Relaxed crystal structures

Ti2VNi9 (P-6m2), relaxed in r2SCAN:
{"group": "P-6m2", "cell": {"a": 5.026, "c": 24.67}, "sites": [["Ti", "2g", 0, 0, 0.0831], ["Ti", "2g", 0, 0, 0.2498], ["Ti", "2g", 0, 0, 0.4164], ["Ti", "2h", "1/3", "2/3", 0.3329], ["V", "1c", "1/3", "2/3", 0], ["V", "1f", "2/3", "1/3", 0.5], ["V", "2i", "2/3", "1/3", 0.1658], ["Ni", "3j", 0.8276, 0.1724, 0], ["Ni", "3k", 0.1723, 0.8277, 0.5], ["Ni", "6n", 0.1723, 0.8277, 0.1663], ["Ni", "6n", 0.5001, 0.4999, 0.0832], ["Ni", "6n", 0.5013, 0.4987, 0.249], ["Ni", "6n", 0.5012, 0.4988, 0.4173], ["Ni", "6n", 0.8279, 0.1721, 0.3332]]}

VFe2Ni9 (P-3m1), relaxed in r2SCAN:
{"group": "P-3m1", "cell": {"a": 4.971, "c": 6.089}, "sites": [["V", "1a", 0, 0, 0], ["Fe", "2d", "1/3", "2/3", 0.3328], ["Ni", "3e", 0.5, 0, 0], ["Ni", "6i", 0.8339, 0.1661, 0.3324]]}

MnFe2Ni9 (P-3m1), relaxed in r2SCAN:
{"group": "P-3m1", "cell": {"a": 4.987, "c": 6.105}, "sites": [["Mn", "1a", 0, 0, 0], ["Fe", "2d", "1/3", "2/3", 0.3308], ["Ni", "3e", 0.5, 0, 0], ["Ni", "6i", 0.8321, 0.1679, 0.336]]}

Mn2FeNi9 (P-3m1), relaxed in r2SCAN:
{"group": "P-3m1", "cell": {"a": 5, "c": 6.123}, "sites": [["Fe", "1a", 0, 0, 0], ["Mn", "2d", "1/3", "2/3", 0.3352], ["Ni", "3e", 0.5, 0, 0], ["Ni", "6i", 0.8343, 0.1657, 0.3308]]}

La2FeNi9 (Immm), relaxed in r2SCAN:
{"group": "Immm", "cell": {"a": 5.058, "b": 8.482, "c": 7.943}, "sites": [["Fe", "2a", 0, 0, 0], ["La", "4j", 0.5, 0, 0.2589], ["Ni", "2c", 0.5, 0.5, 0], ["Ni", "8n", 0.256, 0.2454, 0], ["Ni", "8l", 0, 0.1655, 0.2506]]}

FeNi9Al2 (P-3m1), relaxed in r2SCAN:
{"group": "P-3m1", "cell": {"a": 4.982, "c": 6.102}, "sites": [["Fe", "1a", 0, 0, 0], ["Al", "2d", "1/3", "2/3", 0.3337], ["Ni", "3e", 0.5, 0, 0], ["Ni", "6i", 0.8339, 0.1661, 0.3323]]}

Y2FeNi9 (Immm), relaxed in r2SCAN:
{"group": "Immm", "cell": {"a": 4.915, "b": 8.316, "c": 7.888}, "sites": [["Fe", "2a", 0, 0, 0], ["Y", "4j", 0.5, 0, 0.2587], ["Ni", "2c", 0.5, 0.5, 0], ["Ni", "8n", 0.2545, 0.2463, 0], ["Ni", "8l", 0, 0.1656, 0.2508]]}

Y2CoNi9 (Immm), relaxed in r2SCAN:
{"group": "Immm", "cell": {"a": 4.886, "b": 8.342, "c": 7.835}, "sites": [["Co", "2a", 0, 0, 0], ["Y", "4j", 0.5, 0, 0.2552], ["Ni", "2c", 0.5, 0.5, 0], ["Ni", "8n", 0.2519, 0.2478, 0], ["Ni", "8l", 0, 0.1644, 0.2499]]}

Y2CoNi9 (Imm2), relaxed in r2SCAN:
{"group": "Imm2", "cell": {"a": 4.875, "b": 7.822, "c": 8.389}, "sites": [["Y", "2a", 0, 0, 0], ["Y", "2b", 0, 0.5, 0.0084], ["Co", "2a", 0, 0, 0.3379], ["Ni", "2a", 0, 0, 0.665], ["Ni", "2b", 0, 0.5, 0.3376], ["Ni", "2b", 0, 0.5, 0.6745], ["Ni", "4d", 0, 0.2508, 0.5038], ["Ni", "8e", 0.2499, 0.2499, 0.2538]]}

La2CoNi9 (Immm), relaxed in r2SCAN:
{"group": "Immm", "cell": {"a": 5.022, "b": 8.527, "c": 7.883}, "sites": [["Co", "2a", 0, 0, 0], ["La", "4j", 0.5, 0, 0.255], ["Ni", "2c", 0.5, 0.5, 0], ["Ni", "8n", 0.2524, 0.2476, 0], ["Ni", "8l", 0, 0.1638, 0.2496]]}

Th2CoNi9 (Immm), relaxed in r2SCAN:
{"group": "Immm", "cell": {"a": 4.912, "b": 8.493, "c": 7.922}, "sites": [["Co", "2a", 0, 0, 0], ["Th", "4j", 0.5, 0, 0.2511], ["Ni", "2c", 0.5, 0.5, 0], ["Ni", "8n", 0.2506, 0.2481, 0], ["Ni", "8l", 0, 0.1663, 0.2509]]}

Y2CoNi9 (Cmmm), relaxed in r2SCAN:
{"group": "Cmmm", "cell": {"a": 4.895, "b": 8.33, "c": 7.841}, "sites": [["Co", "2a", 0, 0, 0], ["Y", "4l", 0, 0.5, 0.2545], ["Ni", "2d", 0, 0, 0.5], ["Ni", "4e", 0.25, 0.25, 0], ["Ni", "4f", 0.25, 0.25, 0.5], ["Ni", "8n", 0, 0.1639, 0.2493]]}

Y2CoNi9 (Pmma), relaxed in r2SCAN:
{"group": "Pmma", "cell": {"a": 4.815, "b": 7.844, "c": 8.46}, "sites": [["Co", "2a", 0, 0, 0], ["Y", "4k", 0.25, 0.254, 0.7465], ["Ni", "2b", 0, 0.5, 0], ["Ni", "2c", 0, 0, 0.5], ["Ni", "2d", 0, 0.5, 0.5], ["Ni", "2e", 0.25, 0, 0.2514], ["Ni", "2f", 0.25, 0.5, 0.2494], ["Ni", "4k", 0.25, 0.2492, 0.08], ["Ni", "4k", 0.25, 0.25, 0.4167]]}
